Relaxed structures: F-43m AgI(110) on Fd-3m Ge(110)

3 cells of AgI(110) on 4 of Ge(110), with [1-1-2] along [1-10]; the film is strained by +0.3% and +0.3% in the plane and −0.4% along its normal. The learned potential PET-MAD placed the film on the substrate, for up to three pairs of terminations. DFT then relaxed up to 6 Å on each side of the interface, with the rest of the substrate held and the rest of the film rigid, and the same atoms of each slab alone.

The interface (24 Ag, 88 Ge, 8 H and 24 I atoms), relaxed in r2SCAN+rVV10:
144
Lattice="8.0016 0 0 0 11.316 0 0 0 53.76" pbc="T T F"
H 0.011 1.942 7.216
H 4.012 1.942 7.216
H 2.002 5.136 7.212
H 6.002 5.136 7.212
H 0.011 7.6 7.216
H 4.012 7.6 7.216
H 2.002 10.794 7.212
H 6.002 10.794 7.212
Ge 0.004 2.852 8.458
Ge 4.005 2.852 8.458
Ge 2.004 4.229 8.458
Ge 6.005 4.229 8.458
Ge 0.004 8.509 8.458
Ge 4.005 8.509 8.458
Ge 2.004 9.887 8.458
Ge 6.005 9.887 8.458
Ge 2.004 0.001 10.43
Ge 6.005 0.001 10.43
Ge 0.004 1.418 10.429
Ge 4.005 1.418 10.429
Ge 2.004 5.659 10.43
Ge 6.005 5.659 10.43
Ge 0.004 7.076 10.429
Ge 4.005 7.076 10.429
Ge 0.002 2.829 12.432
Ge 4.003 2.829 12.432
Ge 2.003 4.246 12.431
Ge 6.004 4.246 12.431
Ge 0.002 8.487 12.432
Ge 4.003 8.487 12.432
Ge 2.003 9.904 12.431
Ge 6.004 9.904 12.431
Ge 2 0 14.432
Ge 6.001 0 14.432
Ge 0 1.414 14.432
Ge 4.001 1.414 14.432
Ge 2 5.658 14.432
Ge 6.001 5.658 14.432
Ge 0 7.073 14.432
Ge 4.001 7.073 14.432
Ge 0 2.829 16.433
Ge 4.001 2.829 16.433
Ge 2 4.244 16.433
Ge 6.001 4.244 16.433
Ge 0 8.487 16.433
Ge 4.001 8.487 16.433
Ge 2 9.902 16.433
Ge 6.001 9.902 16.433
Ge 2 0 18.433
Ge 6.001 0 18.433
Ge 0 1.414 18.433
Ge 4.001 1.414 18.433
Ge 2 5.658 18.433
Ge 6.001 5.658 18.433
Ge 0 7.073 18.433
Ge 4.001 7.073 18.433
Ge 0 2.829 20.434
Ge 4.001 2.829 20.434
Ge 2 4.244 20.434
Ge 6.001 4.244 20.434
Ge 0 8.487 20.434
Ge 4.001 8.487 20.434
Ge 2 9.902 20.434
Ge 6.001 9.902 20.434
Ge 2 0 22.434
Ge 6.001 0 22.434
Ge 0 1.414 22.434
Ge 4.001 1.414 22.434
Ge 2 5.658 22.434
Ge 6.001 5.658 22.434
Ge 0 7.073 22.434
Ge 4.001 7.073 22.434
Ge 4.004 2.866 24.42
Ge 7.99 2.853 24.428
Ge 2.012 9.838 24.38
Ge 5.993 9.88 24.421
Ge 1.993 4.275 24.456
Ge 6.001 4.291 24.471
Ge 4.017 8.437 24.468
Ge 7.992 8.453 24.48
Ge 2.005 11.31 26.32
Ge 4.007 1.377 26.361
Ge 7.995 1.377 26.374
Ge 2.016 5.583 26.545
Ge 5.988 5.68 26.543
Ge 0.035 7.032 26.518
Ge 5.99 11.248 26.452
Ge 3.96 7.142 26.56
Ge 3.857 2.961 28.225
Ge 7.975 8.758 28.319
Ge 2.063 9.98 28.328
Ge 6.097 3.957 28.361
Ge 0.171 2.573 28.509
Ge 5.867 9.952 28.546
Ge 1.942 4.423 28.76
Ge 3.91 8.395 28.764
Ag 1.455 0.667 29.931
Ag 6.734 0.525 30.052
Ag 3.064 6.372 30.137
I 4.022 1.564 30.595
I 6.011 5.032 30.763
I 0.37 8.001 30.86
Ag 2.014 2.43 32.353
Ag 7.198 10.031 32.387
I 4.43 9.372 32.474
I 7.433 1.502 32.743
Ag 4.455 6.644 32.724
I 2.043 5.197 32.803
I 3.244 1.671 34.876
Ag 5.906 2.617 34.877
I 5.912 5.442 34.876
Ag 0.572 6.389 34.877
I 0.577 9.215 34.876
Ag 3.239 10.161 34.877
I 7.245 1.671 37.17
Ag 1.905 2.617 37.172
I 1.911 5.442 37.17
Ag 4.572 6.389 37.172
I 4.578 9.215 37.17
Ag 7.239 10.161 37.172
I 3.244 1.671 39.464
Ag 5.906 2.617 39.466
I 5.912 5.442 39.464
Ag 0.572 6.389 39.466
I 0.577 9.215 39.464
Ag 3.239 10.161 39.466
I 7.245 1.671 41.758
Ag 1.905 2.617 41.76
I 1.911 5.442 41.758
Ag 4.572 6.389 41.76
I 4.578 9.215 41.758
Ag 7.239 10.161 41.76
I 3.339 1.628 43.988
I 6.006 5.4 43.988
I 0.672 9.172 43.988
Ag 6.074 2.523 44.204
Ag 0.74 6.295 44.204
Ag 3.407 10.067 44.204
Ag 1.25 3.109 45.179
Ag 3.917 6.881 45.179
Ag 6.585 10.653 45.179
I 7.285 1.671 46.547
I 1.951 5.443 46.547
I 4.618 9.215 46.547

The strained slab of F-43m AgI(110) alone (24 Ag and 24 I atoms), relaxed in r2SCAN+rVV10:
48
Lattice="8.0016 0 0 0 11.316 0 0 0 30.24" pbc="T T F"
I 3.548 1.983 6.933
I 0.865 9.49 6.932
I 6.253 5.745 6.958
Ag 5.625 3.374 8.236
Ag 2.944 10.912 8.189
Ag 0.308 7.148 8.304
Ag 1.935 2.262 9.173
Ag 4.609 6.056 9.167
Ag 7.268 9.829 9.178
I 7.28 1.451 9.44
I 4.601 9.011 9.428
I 1.965 5.209 9.462
I 3.274 1.678 11.637
Ag 5.936 2.625 11.639
I 5.941 5.45 11.637
Ag 0.601 6.397 11.639
I 0.607 9.222 11.637
Ag 3.269 10.169 11.639
I 7.275 1.678 13.931
Ag 1.935 2.625 13.933
I 1.941 5.45 13.931
Ag 4.602 6.397 13.933
I 4.608 9.222 13.931
Ag 7.269 10.169 13.933
I 3.274 1.678 16.225
Ag 5.936 2.625 16.227
I 5.941 5.45 16.225
Ag 0.601 6.397 16.227
I 0.607 9.222 16.225
Ag 3.269 10.169 16.227
I 7.275 1.678 18.52
Ag 1.935 2.625 18.521
I 1.941 5.45 18.52
Ag 4.602 6.397 18.521
I 4.608 9.222 18.52
Ag 7.269 10.169 18.521
I 3.369 1.636 20.749
I 6.036 5.408 20.749
I 0.702 9.18 20.749
Ag 6.104 2.531 20.965
Ag 0.77 6.303 20.965
Ag 3.437 10.075 20.965
Ag 1.28 3.116 21.941
Ag 3.947 6.888 21.941
Ag 6.615 10.66 21.941
I 7.315 1.679 23.308
I 1.981 5.451 23.308
I 4.648 9.223 23.308
